Relaxed surfaces of Y4As3 (R-3m)

Miller indices refer to the conventional cell with roughly a = 4.1 Å, c = 38.7 Å. A slab's termination, or an adsorbate's site, needn't be the most stable one. Unless it was free, the lattice is the bulk crystal's, which may come from another functional.

A (0001) slab (3 As and 4 Y atoms), relaxed in r2SCAN+rVV10:
7
Lattice="4.0791 0 0 -2.0395 3.5326 0 0 0 25.0969" pbc="T T F"
Y 0 0 7.634
As 2.04 1.178 9.174
Y 0 2.355 10.922
As 0 0 12.548
Y 2.04 1.178 14.175
As 0 2.355 15.923
Y 0 0 17.463

A (01-18) slab (12 As and 16 Y atoms), relaxed in r2SCAN+rVV10:
28
Lattice="4.0791 0 0 0 15.967 0 0 0 24.021" pbc="T T F"
As 0 7.635 7.557
As 0 11.74 7.573
As 0 15.813 7.648
Y 2.04 5.757 7.827
Y 2.04 9.74 7.789
Y 2.04 13.733 7.819
Y 2.04 1.699 8.091
Y 0 11.727 10.544
Y 0 3.664 10.573
As 2.04 5.613 10.582
Y 0 7.696 10.57
As 2.04 9.703 10.579
As 2.04 13.806 10.632
Y 0 15.77 10.583
Y 2.04 1.575 13.438
As 0 3.539 13.389
As 0 7.641 13.442
As 0 11.732 13.439
Y 2.04 13.681 13.448
Y 2.04 5.618 13.477
Y 2.04 9.649 13.451
Y 0 15.646 15.931
Y 0 3.612 16.202
Y 0 7.605 16.232
Y 0 11.588 16.194
As 2.04 1.532 16.373
As 2.04 5.605 16.448
As 2.04 9.71 16.464

A (0 1 -1 11) slab (15 As and 20 Y atoms), relaxed in r2SCAN+rVV10:
35
Lattice="4.0791 0 0 2.0395 18.2751 0 0 0 27.2278" pbc="T T F"
Y 2.04 5.606 7.768
As 4.079 7.47 7.803
Y 2.04 9.513 8.371
As 4.079 11.504 8.477
Y 2.04 13.425 9.032
As 4.079 15.504 9.184
Y 2.04 17.288 9.844
Y 4.079 2.947 10.204
As 2.04 4.898 10.422
Y 4.079 7 10.799
As 2.04 8.987 11.098
Y 4.079 10.997 11.414
As 2.04 13.042 11.818
Y 4.079 14.994 12.066
Y 2.04 0.531 12.648
As 4.079 2.468 12.952
Y 2.04 4.512 13.315
As 4.079 6.505 13.614
Y 2.04 8.498 13.913
As 4.079 10.542 14.275
Y 2.04 12.479 14.58
Y 2.04 16.291 15.162
As 4.079 18.242 15.41
Y 4.079 2.012 15.814
As 2.04 4.022 16.13
Y 4.079 6.009 16.429
As 2.04 8.112 16.806
Y 4.079 10.062 17.023
Y 4.079 13.996 17.384
As 2.04 15.781 18.044
Y 4.079 17.859 18.196
As 4.079 1.506 18.751
Y 2.04 3.496 18.857
As 4.079 5.54 19.424
Y 2.04 7.404 19.46

A (01-15) slab (12 As and 16 Y atoms), relaxed in r2SCAN+rVV10:
28
Lattice="4.0791 0 0 2.0395 14.1728 0 0 0 27.2969" pbc="T T F"
As 2.04 2.433 7.922
Y 4.079 4.323 8.143
Y 4.079 0.444 8.523
As 4.079 12.623 8.685
Y 2.04 10.711 9.286
As 4.079 8.615 9.441
Y 2.04 6.833 10.099
Y 2.04 3.026 10.818
As 4.079 1.081 11.263
Y 4.079 13.206 11.596
As 2.04 11.217 12.039
Y 4.079 9.248 12.431
As 2.04 7.194 12.869
Y 4.079 5.294 13.26
Y 4.079 1.541 14.037
As 4.079 13.814 14.427
Y 2.04 11.76 14.866
As 4.079 9.791 15.258
Y 2.04 7.802 15.701
As 4.079 5.755 16.034
Y 2.04 3.809 16.479
Y 2.04 0.003 17.197
As 2.04 12.393 17.856
Y 4.079 10.297 18.011
As 2.04 8.385 18.612
Y 4.079 6.392 18.774
Y 4.079 2.512 19.154
As 2.04 4.403 19.375
